Relaxed point defects in Li3TaO4 (C2/c)

Each is one defect in a periodic cell, named by the atoms that it adds and removes. Nearby atoms may have rearranged, and its site needn't be the most stable one. Unless it was free, the lattice is the bulk crystal's, which may come from another functional.

Li in place of one Ta atom (Li49O64Ta15, charge -4), loosely relaxed in r2SCAN:
128
Lattice="-4.2656 0 -8.2578 8.4813 -8.4954 -0.0086 -8.4813 -8.4954 0.0086" pbc="T T T"
O -4.214 -13.685 -7.351
Li -2.102 -13.738 -7.29
O -4.215 -9.655 -7.317
Li 2.144 -9.493 -7.291
O -8.5 -9.413 -7.318
O -0.008 -9.438 -7.336
Li -4.422 -7.618 -7.254
O -8.486 -5.403 -7.27
O -0.042 -5.417 -7.315
Li -2.134 -5.274 -7.326
O -4.272 -5.131 -7.283
O -4.265 -1.164 -7.26
Li -4.489 -16.117 -7.207
Li -8.682 -11.913 -7.213
Li -0.211 -11.86 -7.227
O -6.21 -11.67 -7.183
O -2.242 -11.691 -7.181
Ta -4.153 -11.543 -7.233
Li -6.338 -9.571 -7.231
Li -2.143 -9.547 -7.162
O -6.47 -7.436 -7.164
O 1.985 -7.426 -7.192
Ta -8.346 -7.285 -7.21
Ta 0.107 -7.284 -7.243
Li -6.306 -5.291 -7.24
Ta -4.107 -3.074 -7.225
Li -6.38 -13.757 -7.15
Li -10.63 -9.537 -7.102
O -2.016 -7.47 -7.106
O -10.478 -7.434 -7.103
O -6.269 -3.178 -7.117
O -2.231 -3.161 -7.118
O -4.354 -11.666 -5.271
Li -8.416 -9.596 -5.268
O -8.604 -7.445 -5.252
O -0.158 -7.439 -5.268
O 4.324 -7.414 -5.252
Li -4.269 -5.302 -5.277
Li -2.015 -11.88 -5.152
O 0.074 -11.693 -5.208
Ta 1.963 -11.549 -5.164
O -6.376 -9.687 -5.186
Li -0.003 -9.521 -5.231
Li -6.187 -7.714 -5.164
O -4.165 -7.448 -5.222
O 2.082 -5.122 -5.201
Li -1.9 -3.429 -5.153
O -4.406 -3.195 -5.24
O 0.069 -3.186 -5.23
Ta -2.293 -15.758 -5.138
O -2.083 -13.894 -5.12
Li -0.06 -13.748 -5.065
Ta -6.51 -11.682 -5.071
O 2.071 -9.679 -5.128
Li -4.356 -9.554 -5.059
Li 4.108 -9.438 -5.07
Ta -2.282 -7.295 -5.145
O -2.176 -5.418 -5.115
O -6.382 -5.193 -5.057
O -2.151 -0.911 -5.067
O -2.145 -9.438 -5.048
Li 2.245 -7.286 -5.001
Li 0.068 -5.288 -4.97
Li -4.408 -13.785 -4.946
O -2.058 -16.066 -3.199
O 2.133 -11.838 -3.196
O -6.391 -11.603 -3.185
Li -6.525 -9.538 -3.151
O -2.148 -7.568 -3.186
Li -8.407 -7.527 -3.187
O -6.337 -7.351 -3.158
Li 0.237 -7.395 -3.221
Li -4.159 -3.255 -3.197
O -2.11 -3.083 -3.167
O -4.262 -13.777 -3.062
Li -2.435 -13.611 -3.055
Li -4.298 -11.919 -3.133
O -2.1 -11.576 -3.13
Ta -1.985 -9.699 -3.076
Li 1.949 -9.244 -3.145
O 2.095 -7.417 -3.14
Ta -6.204 -5.468 -3.098
Li 2.28 -5.481 -3.105
Ta -1.98 -1.199 -3.113
O 0.155 -13.814 -3.007
Li -0.003 -11.694 -2.997
O -8.58 -9.559 -3.039
O -0.111 -9.583 -3.035
O 4.38 -9.604 -3.018
O -4.13 -9.521 -2.979
Li -4.229 -7.459 -2.991
Li 3.961 -7.156 -3.026
O -4.324 -5.321 -3.036
O -0.087 -5.265 -3.01
Li -2.138 -5.139 -3.034
Li 0.029 -3.221 -3.023
Li 2.112 -7.332 -1.255
O 6.236 -9.531 -1.152
Li 6.3 -7.414 -1.174
Li 4.087 -5.175 -1.208
Li 2.122 -3.33 -1.249
O -2 -13.825 -1.071
O 2.015 -13.818 -1.14
Li 2.117 -11.705 -1.113
Ta 4.089 -9.694 -1.062
O 2.219 -9.618 -1.09
O -6.277 -9.519 -1.056
O -2.275 -9.546 -1.12
Li 0.247 -9.299 -1.052
Li -2.073 -7.373 -1.1
Ta -0.005 -5.449 -1.127
O 0.002 -15.845 -0.978
Ta -0.134 -13.956 -1.035
O 0.015 -11.837 -0.963
O 4.248 -11.583 -0.976
Ta -4.405 -9.696 -1.023
O -0.031 -7.339 -0.972
O -1.995 -5.287 -1.012
O 1.931 -5.285 -1.013
Li -3.975 -5.118 -1.029
Li 0.179 -0.911 -1.026
Li -2.233 -11.792 -0.933
O -4.29 -11.573 -0.95
O 4.216 -7.582 -0.941
Li -6.416 -7.497 -0.926
O -4.258 -7.548 -0.919
Li -2.14 -3.286 -0.933
O -0.013 -3.26 -0.926

Ta in place of one O atom (Li48O63Ta17, charge +1, atomic moments summing to 1.5 μB), loosely relaxed in r2SCAN:
128
Lattice="-4.2656 0 -8.2578 8.4813 -8.4954 -0.0086 -8.4813 -8.4954 0.0086" pbc="T T T"
Li -2.063 -13.759 -7.308
O -4.312 -13.695 -7.307
O -4.244 -9.677 -7.257
O -8.486 -9.502 -7.323
O -0.032 -9.481 -7.303
Li 2.096 -9.494 -7.283
Ta 0.035 -7.327 -7.285
O -8.497 -5.46 -7.304
O -4.228 -5.187 -7.312
O -4.296 -1.157 -7.282
Li -4.543 -16.134 -7.215
Li -0.199 -11.785 -7.243
O -2.239 -11.716 -7.164
Ta -4.109 -11.556 -7.168
Li -10.632 -9.588 -7.161
Li -6.318 -9.5 -7.209
Li -4.408 -7.63 -7.192
O -10.5 -7.5 -7.17
O -6.477 -7.46 -7.177
O 1.936 -7.401 -7.209
Ta -8.353 -7.337 -7.232
O -2.277 -3.159 -7.15
Ta -4.161 -3.031 -7.206
Li -8.756 -11.764 -7.112
O -6.26 -11.687 -7.088
Li -2.139 -9.563 -7.108
O -2.057 -7.46 -7.117
Li -6.419 -5.303 -7.116
O -0.117 -5.245 -7.129
O -6.277 -3.217 -7.118
Li -6.369 -13.843 -6.98
Li -2.2 -5.18 -7.047
Li -0.016 -9.483 -5.27
O -8.634 -7.495 -5.287
Ta -2.325 -15.87 -5.242
O -2.127 -13.983 -5.15
Li -0.055 -13.775 -5.162
Li -1.925 -11.932 -5.155
O -4.384 -11.681 -5.234
O 0.064 -11.716 -5.235
Ta 1.931 -11.542 -5.15
Li -8.495 -9.556 -5.209
Li 2.163 -7.546 -5.166
O 4.279 -7.462 -5.235
O -4.166 -7.44 -5.186
O -0.194 -7.371 -5.208
Li -4.294 -5.322 -5.216
O -4.426 -3.201 -5.245
O 0.032 -3.161 -5.158
Li -4.268 -13.789 -5.13
Ta -6.579 -11.594 -5.134
O -6.393 -9.688 -5.089
O 2.05 -9.66 -5.111
Li -4.321 -9.47 -5.096
Li 4.106 -9.522 -5.069
O -2.144 -9.406 -5.06
Li -6.194 -7.657 -5.145
Ta -2.262 -7.28 -5.134
O -2.218 -5.385 -5.069
Li -0.088 -5.288 -5.078
Li -2.006 -3.365 -5.12
O -2.167 -0.968 -5.083
O -6.417 -5.211 -5.05
O 2.117 -5.151 -5.043
Li -4.476 -11.484 -3.363
O -2.11 -16.068 -3.248
Li -1.865 -14.151 -3.238
O -6.381 -11.784 -3.152
O 2.067 -11.836 -3.189
O -2.011 -11.533 -3.238
Li -8.433 -7.557 -3.201
O -2.146 -7.56 -3.159
Li 0.045 -7.459 -3.193
Li 4.167 -7.537 -3.153
Ta -1.951 -9.653 -3.115
Li -6.589 -9.412 -3.093
Li 1.912 -9.356 -3.097
O -6.392 -7.358 -3.122
O 2.097 -7.326 -3.128
Ta -6.268 -5.472 -3.099
Li -2.368 -5.111 -3.08
Li -4.244 -3.217 -3.132
O -2.13 -3.102 -3.125
Ta -2.021 -1.225 -3.107
O -4.273 -13.755 -3.044
O 0.059 -13.839 -2.991
Li -0.017 -11.702 -3.012
O -8.614 -9.567 -3.023
O -4.116 -9.593 -2.989
O 4.352 -9.597 -3.04
O -0.086 -9.518 -3.028
Li -4.269 -7.464 -3.01
Ta 2.192 -5.454 -2.97
O -4.401 -5.325 -2.997
O 0.121 -5.291 -2.954
Li -0.037 -3.203 -2.992
Li -3.01 -12.599 -2.337
O -2.141 -13.833 -1.184
O 1.894 -13.816 -1.119
Li 2.111 -11.667 -1.12
O -6.256 -9.621 -1.073
O -2.245 -9.583 -1.123
O 2.191 -9.561 -1.077
O 6.215 -9.543 -1.142
O 4.224 -7.559 -1.14
Li -2.136 -7.475 -1.104
Li 6.389 -7.537 -1.095
O -2.064 -5.312 -1.086
Li 2.004 -3.133 -1.145
O -0.075 -15.831 -0.953
Ta -0.155 -13.948 -0.992
O -4.183 -11.694 -0.992
O 4.195 -11.556 -1.004
Ta -4.374 -9.726 -1.026
Ta 4.082 -9.652 -1.024
Li 0.155 -9.395 -1.008
Ta -0.191 -5.452 -0.995
Li -4.078 -5.058 -1.018
Li 0.113 -0.888 -1.032
O -0.076 -11.827 -0.897
O -4.265 -7.66 -0.942
Li 1.953 -7.597 -0.949
Li -6.445 -7.536 -0.948
O -0.018 -7.327 -0.948
Ta 4.116 -5.456 -0.888
O -0.021 -3.332 -0.917
Li -2.222 -3.224 -0.943
Li -2.033 -11.5 -0.693

Ta in place of one O atom (Li48O63Ta17, charge +3, atomic moments summing to 1.3 μB), loosely relaxed in r2SCAN:
128
Lattice="-4.2656 0 -8.2578 8.4813 -8.4954 -0.0086 -8.4813 -8.4954 0.0086" pbc="T T T"
O -4.221 -13.688 -7.359
Li -4.284 -16.116 -7.309
Li -2.091 -13.788 -7.276
O -4.231 -9.658 -7.271
O -8.448 -9.435 -7.336
O -0.089 -9.419 -7.327
Li 2.235 -9.427 -7.343
O 1.994 -7.426 -7.255
O -8.462 -5.399 -7.287
O 0.001 -5.355 -7.283
Li -2.077 -5.184 -7.302
O -4.269 -5.104 -7.311
O -4.225 -1.122 -7.313
Li -6.382 -13.712 -7.221
Li -0.165 -11.859 -7.206
Li -8.623 -11.833 -7.211
O -2.224 -11.678 -7.21
Ta -4.133 -11.545 -7.231
Li -10.563 -9.542 -7.158
Li -6.338 -9.534 -7.218
Li -4.482 -7.515 -7.158
Ta -8.327 -7.286 -7.245
Ta 0.114 -7.217 -7.212
Li -6.369 -5.286 -7.174
O -2.218 -3.146 -7.174
Ta -4.084 -3.009 -7.245
O -6.209 -11.707 -7.122
O -10.457 -7.438 -7.149
O -6.456 -7.414 -7.15
O -2.023 -7.408 -7.113
O -6.279 -3.082 -7.128
Li -2.189 -9.525 -7.045
Li 2.497 -7.151 -5.495
O -4.325 -11.717 -5.265
Li -8.42 -9.574 -5.289
Li -0.074 -9.503 -5.336
O -8.602 -7.444 -5.275
O -0.175 -7.395 -5.266
O 4.381 -7.398 -5.336
Li -4.25 -5.246 -5.252
O -4.414 -3.102 -5.265
Ta -2.234 -15.767 -5.198
Li -4.218 -13.769 -5.22
Li -0.044 -13.81 -5.173
Li -2.036 -11.854 -5.212
O 0.084 -11.632 -5.236
Ta 1.972 -11.574 -5.193
Li 4.261 -9.436 -5.235
Li -6.187 -7.689 -5.166
O -4.17 -7.419 -5.201
Ta -2.299 -7.238 -5.159
Li -1.922 -3.35 -5.167
O 0.116 -3.197 -5.195
O -2.109 -13.89 -5.119
Ta -6.479 -11.602 -5.093
O -6.353 -9.703 -5.102
Li -4.305 -9.513 -5.077
O 2.089 -9.545 -5.052
O -2.098 -9.404 -5.056
O -2.169 -5.364 -5.104
O 2.131 -5.26 -5.079
Li -0.059 -5.226 -5.066
O -6.384 -5.09 -5.084
O -2.148 -0.927 -5.08
Li -0.225 -12.05 -3.366
O -2.087 -16.057 -3.211
O -6.319 -11.844 -3.191
Li -4.226 -11.808 -3.161
O 2.064 -11.778 -3.184
O -2.041 -11.555 -3.174
Ta 2.106 -8.781 -3.223
Li -8.408 -7.457 -3.2
O -2.131 -7.538 -3.194
O -6.321 -7.336 -3.186
Li -0.228 -7.285 -3.179
Li -4.22 -3.241 -3.189
O -2.193 -3.018 -3.156
Ta -1.924 -1.158 -3.155
Li -2.335 -13.654 -3.097
Ta -1.98 -9.674 -3.114
O -8.567 -9.577 -3.051
Li -6.513 -9.376 -3.122
Ta 2.242 -5.718 -3.117
Ta -6.221 -5.466 -3.099
O -4.351 -5.268 -3.063
Li -2.344 -5.044 -3.107
O -4.366 -13.899 -3.043
O 0.142 -13.856 -3.033
O -4.005 -9.553 -3.014
O 0.035 -9.362 -3.017
O 4.124 -9.32 -3.039
Li -4.223 -7.441 -3.026
O 0.148 -5.343 -3.012
Li 0.069 -3.212 -3.032
Li 4.516 -7.292 -2.849
Li 0.992 -10.735 -2.016
O 2.171 -9.38 -1.271
O 2.019 -13.852 -1.151
O 6.125 -9.514 -1.195
Li 2.175 -3.25 -1.207
O -2.011 -13.816 -1.11
O -6.202 -9.553 -1.128
O -2.164 -9.532 -1.142
Li -2.157 -7.35 -1.136
Li 6.394 -7.437 -1.059
O 1.976 -5.369 -1.142
Li -4.005 -5.185 -1.058
O -2.028 -5.24 -1.11
Li 4.383 -5.103 -1.056
Li 0.292 -0.883 -1.056
O 0.004 -15.85 -1.017
Ta -0.138 -13.972 -1.041
O 0.01 -11.831 -0.963
Li -2.146 -11.747 -0.962
O -4.205 -11.578 -1.003
O 4.198 -11.521 -1.004
Ta -4.336 -9.7 -1.027
Ta 4.148 -9.64 -0.977
Li -6.361 -7.485 -0.962
Ta -0.139 -5.38 -1.033
O 0.001 -3.269 -0.952
Li -2.186 -3.221 -0.982
O -4.205 -7.555 -0.95
O 4.235 -7.532 -0.9
O -0.094 -7.258 -0.898
Li 2.379 -12.034 -0.828
Li -0.229 -9.1 -0.833
Li 1.96 -7.349 -0.718

Ta in place of one O atom (Li48O63Ta17, charge +5), loosely relaxed in r2SCAN:
128
Lattice="-4.2656 0 -8.2578 8.4813 -8.4954 -0.0086 -8.4813 -8.4954 0.0086" pbc="T T T"
O -8.525 -9.533 -7.357
O -0.134 -5.399 -7.367
Li -2.07 -13.828 -7.3
O -4.296 -13.705 -7.314
O -4.272 -9.761 -7.336
Li 2.172 -9.537 -7.331
O -0.007 -9.367 -7.35
O -8.524 -5.474 -7.322
O -4.246 -5.233 -7.322
O -4.282 -1.186 -7.304
Li -4.442 -16.141 -7.225
Li -0.191 -11.964 -7.23
O -2.187 -11.736 -7.183
Li -2.186 -9.544 -7.165
Li -4.501 -7.692 -7.236
O -6.541 -7.487 -7.196
O 1.971 -7.393 -7.152
Ta -8.426 -7.344 -7.221
O -2.272 -3.208 -7.166
Ta -4.146 -3.055 -7.228
Li -8.774 -11.651 -7.117
O -6.269 -11.661 -7.112
Ta -4.037 -11.666 -7.109
Li -10.664 -9.583 -7.142
O -10.529 -7.503 -7.146
O -2.016 -7.444 -7.097
Ta 0.106 -7.434 -7.084
Li -6.46 -5.35 -7.099
Li -2.208 -5.233 -7.071
O -6.273 -3.237 -7.148
Li -6.298 -13.822 -7.046
Li -6.543 -9.396 -6.95
O -8.651 -7.491 -5.281
O -4.414 -3.222 -5.268
Ta -2.311 -15.843 -5.176
O -2.164 -13.956 -5.164
Li -4.246 -13.874 -5.238
Li -1.884 -11.94 -5.166
O -4.385 -11.726 -5.225
O 0.065 -11.705 -5.245
Ta -6.567 -11.555 -5.156
Ta 1.942 -11.557 -5.187
Li -8.562 -9.567 -5.186
Li -0.028 -9.638 -5.19
Li 2.324 -7.704 -5.175
O -4.233 -7.458 -5.214
O 4.291 -7.467 -5.218
O -0.15 -7.385 -5.198
Li -4.322 -5.309 -5.248
O 0.043 -3.228 -5.186
Li -0.078 -13.788 -5.123
O -6.441 -9.672 -5.08
O 2.054 -9.678 -5.14
Li -4.391 -9.503 -5.07
Li 4.155 -9.547 -5.105
O -2.159 -9.428 -5.109
Li -6.277 -7.574 -5.14
Ta -2.375 -7.311 -5.145
O -2.206 -5.424 -5.075
O -6.433 -5.229 -5.071
O 2.129 -5.193 -5.125
Li -2.063 -3.341 -5.13
O -2.177 -0.985 -5.064
Li -0.224 -5.209 -5.035
Li -4.231 -11.71 -3.305
O -2.142 -16.083 -3.216
Li -2.082 -13.684 -3.249
O -6.369 -11.865 -3.208
O 2.078 -11.834 -3.211
O -2.135 -11.617 -3.203
Ta -2.016 -9.723 -3.175
O -2.179 -7.608 -3.198
Li -8.483 -7.523 -3.187
Ta 2.117 -5.519 -3.217
Li -4.243 -3.278 -3.219
Li -6.611 -9.369 -3.118
Li 1.966 -9.423 -3.127
Li -0.003 -7.545 -3.144
Li 4.195 -7.54 -3.139
O 2.114 -7.374 -3.138
O -6.425 -7.343 -3.125
Ta -6.28 -5.464 -3.137
Li -2.437 -5.119 -3.096
O -2.158 -3.106 -3.108
Ta -2.005 -1.223 -3.112
O -4.345 -13.867 -3.02
O 0.034 -13.803 -3.001
Li -0.001 -11.687 -3.047
O -8.619 -9.591 -3.025
O -4.178 -9.645 -3.025
O -0.141 -9.587 -3.04
O 4.313 -9.559 -3.004
Li -4.327 -7.458 -3.032
O -4.413 -5.343 -3.02
Li -0.043 -3.202 -3.003
O 0.188 -5.344 -2.925
Li -2.192 -11.923 -1.319
Li 1.953 -3.145 -1.251
O -2.183 -13.839 -1.187
O -2.362 -9.569 -1.21
O 1.875 -13.812 -1.124
Li 2.072 -11.701 -1.142
Ta 4.109 -9.772 -1.079
Ta -4.452 -9.657 -1.077
O -6.318 -9.645 -1.111
O 2.243 -9.529 -1.076
O 6.165 -9.518 -1.133
Li 0.379 -9.251 -1.12
Li -2.185 -7.522 -1.142
Li 6.376 -7.515 -1.137
O -2.101 -5.381 -1.093
O -0.095 -15.826 -0.97
Ta -0.107 -13.956 -1.043
O -4.272 -11.787 -1.005
O 4.18 -11.611 -0.99
O -4.348 -7.675 -0.972
Li -6.481 -7.531 -0.966
O 0.023 -7.341 -0.975
Ta -0.265 -5.477 -0.965
Ta 4.277 -5.249 -1.048
Li -4.118 -5.143 -1.042
Li -2.198 -3.271 -0.957
Li 0.125 -0.875 -1.038
O -0.168 -11.844 -0.89
Li 2.062 -7.539 -0.899
O 4.205 -7.301 -0.927
O -0.016 -3.408 -0.949
Li -1.294 -10.456 -0.213

Ta in place of one O atom (Li48O63Ta17, charge +7), loosely relaxed in r2SCAN:
128
Lattice="-4.2656 0 -8.2578 8.4813 -8.4954 -0.0086 -8.4813 -8.4954 0.0086" pbc="T T T"
Li -3.769 -16.512 -7.695
Li -1.988 -13.761 -7.485
Li -6.698 -13.293 -7.54
Li -6.303 -9.419 -7.376
O -4.187 -9.601 -7.309
Li 2.243 -9.565 -7.255
O -8.498 -9.368 -7.296
O 0.062 -9.399 -7.291
Ta -8.316 -7.291 -7.331
O -8.514 -5.417 -7.256
O 0.03 -5.413 -7.252
O -4.198 -5.24 -7.348
Li -2.07 -5.244 -7.251
O -4.603 -13.708 -7.239
Li -0.127 -11.954 -7.248
Li -8.745 -11.78 -7.169
Ta -4.162 -11.451 -7.23
Li -10.542 -9.719 -7.17
Li -2.18 -9.456 -7.174
Li -4.458 -7.551 -7.219
O -6.462 -7.398 -7.2
Ta 0.028 -7.29 -7.203
Li -6.319 -5.342 -7.153
O -2.211 -3.226 -7.156
Ta -4.094 -3.122 -7.201
O -4.197 -1.231 -7.24
O -2.316 -11.834 -7.09
O -6.289 -11.491 -7.149
O -10.497 -7.46 -7.101
O -1.926 -7.413 -7.13
O -6.218 -3.26 -7.133
O 2.163 -7.467 -6.799
Ta 3.211 -6.293 -5.775
O 0.091 -11.745 -5.262
O -4.471 -11.568 -5.257
Li -1.756 -11.341 -5.343
Li -0.066 -9.674 -5.306
O -3.418 -14.764 -5.167
Ta 1.979 -11.654 -5.194
Ta -6.54 -11.333 -5.203
Li -8.449 -9.552 -5.191
O -0.136 -7.463 -5.218
O -4.138 -7.418 -5.217
O -8.621 -7.333 -5.209
Li -4.232 -5.332 -5.228
O 2.015 -4.985 -5.228
O -4.363 -3.271 -5.237
O 0.075 -3.096 -5.197
Ta -2.005 -16.079 -5.131
Li 0.159 -13.767 -5.135
O -6.428 -9.497 -5.088
Li -4.309 -9.428 -5.057
O -2.127 -9.433 -5.102
Li -6.156 -7.515 -5.145
Ta -2.278 -7.294 -5.099
O -2.121 -5.425 -5.081
Li -0.108 -5.2 -5.058
Li -1.978 -3.43 -5.132
O -2.256 -0.949 -5.077
O 2.131 -9.791 -5.034
O -6.371 -5.246 -5.036
Li 4.121 -9.811 -4.938
Li 1.523 -8.142 -4.772
Li -3.402 -12.874 -4.56
O 2.705 -7.019 -3.925
O -2.162 -11.625 -3.351
O -2.103 -16.063 -3.189
O 2.088 -11.857 -3.177
O -6.363 -11.799 -3.211
O -2.127 -7.6 -3.18
Li -0.054 -11.759 -3.126
Ta -1.996 -9.728 -3.119
O -8.599 -9.562 -3.072
O -0.109 -9.584 -3.075
Li -6.518 -9.278 -3.068
Li -0.173 -7.463 -3.074
O -6.356 -7.318 -3.099
Ta -6.184 -5.442 -3.058
Li -2.346 -5.12 -3.09
Li -4.184 -3.298 -3.119
Li 0.002 -3.215 -3.061
O -2.098 -3.123 -3.121
O 0 -13.821 -3.031
O -4.283 -13.539 -2.973
Li -4.311 -11.541 -3.027
Li 1.888 -9.895 -2.976
O -4.129 -9.55 -2.986
O 4.413 -9.538 -2.951
Li -8.371 -7.534 -3.047
Li -4.247 -7.456 -3.012
O 0.262 -5.374 -3.023
O -4.332 -5.324 -2.998
Ta 2.325 -5.246 -3.015
Ta -1.987 -1.271 -2.961
Li 4.381 -7.395 -2.86
Li -2.304 -13.644 -2.85
O -2.236 -9.585 -1.16
Li -2.096 -7.454 -1.156
Ta -0.187 -13.935 -1.127
O -2.078 -13.788 -1.055
O 1.904 -13.811 -1.111
Li 2.11 -11.755 -1.065
O 6.294 -9.597 -1.073
O -6.263 -9.544 -1.052
O 2.239 -9.531 -1.056
Li 0.146 -9.337 -1.067
Li -6.354 -7.482 -1.09
Li 6.414 -7.475 -1.149
O 2.117 -5.432 -1.148
O -1.994 -5.332 -1.107
Li 0.211 -1.18 -1.114
O -0.047 -15.813 -1.012
Li -2.176 -11.624 -0.967
O 4.218 -11.592 -0.951
Ta -4.377 -9.683 -1.022
Ta 4.109 -9.719 -0.98
O -4.227 -7.528 -0.965
O 0.021 -7.342 -1.032
Ta -0.141 -5.456 -1.039
Li -3.992 -5.116 -1.033
Li 4.341 -5.074 -0.999
Li 2.127 -3.118 -1.005
O -0.044 -11.857 -0.89
O -4.274 -11.551 -0.929
O 4.357 -7.556 -0.881
O 0.066 -3.352 -0.946
Li -2.167 -3.293 -0.889
Li 1.989 -7.532 -0.791

Ta in place of one O atom (Li48O63Ta17, charge -1), loosely relaxed in r2SCAN:
128
Lattice="-4.2656 0 -8.2578 8.4813 -8.4954 -0.0086 -8.4813 -8.4954 0.0086" pbc="T T T"
Li -4.052 -16.267 -7.478
O -4.209 -13.542 -7.414
Li -2.029 -5.271 -7.36
O -4.171 -1.217 -7.406
Li -6.325 -13.68 -7.257
Ta -4.119 -11.447 -7.303
O -4.229 -9.563 -7.35
Li -6.366 -9.478 -7.275
Li -2.212 -9.458 -7.263
Li 2.317 -9.465 -7.331
O -8.545 -9.415 -7.282
Li -4.553 -7.597 -7.27
O 0.049 -5.405 -7.256
O -4.209 -5.195 -7.345
Ta -4.051 -3.083 -7.268
Li -2.158 -13.789 -7.216
Li -0.257 -11.983 -7.196
Li -8.657 -11.786 -7.195
O -6.212 -11.6 -7.183
O -2.231 -11.604 -7.177
O 0.087 -9.427 -7.246
O -6.543 -7.412 -7.208
Ta 0.174 -7.281 -7.196
O -8.549 -5.4 -7.227
Li -6.376 -5.336 -7.186
O -2.179 -3.212 -7.165
Li -10.609 -9.515 -7.052
O -10.583 -7.445 -7.106
O -1.93 -7.439 -7.121
O 2.089 -7.393 -7.088
Ta -8.47 -7.284 -7.084
O -6.194 -3.162 -7.135
Li -0.41 -9.825 -5.497
Li -4.095 -13.493 -5.303
O -4.332 -11.573 -5.303
O -4.182 -7.394 -5.263
Li -4.249 -5.266 -5.277
O 2.327 -5.173 -5.295
O -4.327 -3.2 -5.284
Li -2.114 -11.89 -5.151
O 0.114 -11.628 -5.232
Ta 2.002 -11.52 -5.203
Li -8.449 -9.502 -5.199
Li -6.303 -7.638 -5.194
O -0.14 -7.457 -5.21
O -8.476 -7.427 -5.206
Ta -2.316 -7.28 -5.184
O 0.124 -3.238 -5.22
Ta -2.794 -15.784 -5.122
O -2.26 -13.878 -5.087
Ta -6.471 -11.581 -5.149
O -6.383 -9.671 -5.143
O 2.295 -9.586 -5.095
Li -4.34 -9.488 -5.087
O -2.21 -9.394 -5.071
Ta 2.984 -7.282 -5.136
O -2.133 -5.406 -5.111
Li -0.117 -5.241 -5.061
O -6.341 -5.088 -5.087
Li -1.942 -3.384 -5.146
Li -0.24 -13.802 -5.034
Li 4.305 -9.715 -5.017
O -2.229 -0.921 -5.042
Li 0.998 -8.561 -4.207
O -6.339 -11.766 -3.201
O 2.179 -11.73 -3.226
O -2.108 -11.525 -3.155
Li -8.497 -7.466 -3.241
O -2.164 -7.52 -3.208
O -6.33 -7.28 -3.175
Ta 2.447 -5.462 -3.218
Li -4.113 -3.268 -3.172
O -2.067 -3.087 -3.152
O -2.231 -16.106 -3.139
Li -2.358 -13.579 -3.105
Li -4.205 -11.633 -3.091
Li 0.012 -11.627 -3.052
Ta -2.032 -9.652 -3.079
O -8.566 -9.553 -3.074
O -0.132 -9.491 -3.095
Li -6.527 -9.399 -3.138
O 2.264 -7.532 -3.132
Ta -6.21 -5.411 -3.125
O 0.238 -5.366 -3.059
Li -2.312 -5.114 -3.071
Li 0.024 -3.211 -3.053
Ta -1.972 -1.161 -3.12
O 0.151 -13.715 -3.043
Li 2.448 -9.64 -2.974
O -4.134 -9.515 -2.996
Li -4.253 -7.407 -2.981
Li -0.232 -7.314 -3.011
O -4.327 -5.281 -3.047
O 4.388 -9.71 -2.901
O -4.274 -13.538 -2.821
Li 4.334 -7.529 -2.778
O 2.007 -13.745 -1.175
Li 6.409 -7.428 -1.158
Li 2.182 -3.261 -1.189
O -0.002 -15.77 -1.062
Ta -0.122 -13.879 -1.077
O -2.002 -13.748 -1.077
Li 2.161 -11.698 -1.086
O 6.296 -9.567 -1.098
O -6.285 -9.53 -1.129
O -2.268 -9.501 -1.137
Li 0.25 -9.337 -1.109
Ta -0.016 -5.462 -1.074
O 2.025 -5.421 -1.105
O -1.942 -5.31 -1.11
Li 0.217 -0.971 -1.123
O 0.025 -11.708 -1.013
Ta -4.419 -9.609 -0.997
O 2.332 -9.593 -1.026
Li 2.147 -7.484 -1.034
Li -6.383 -7.443 -0.991
Li -2.184 -7.377 -1.001
O -0.017 -7.358 -1.022
Li -4.056 -5.191 -0.995
Li 4.42 -5 -0.964
Li -2.092 -3.304 -0.987
O 0.064 -3.344 -0.984
Li -2.189 -11.66 -0.95
O 4.29 -11.657 -0.88
O -4.243 -11.498 -0.918
Ta 4.228 -9.788 -0.921
O 4.321 -7.607 -0.863
O -4.297 -7.536 -0.91
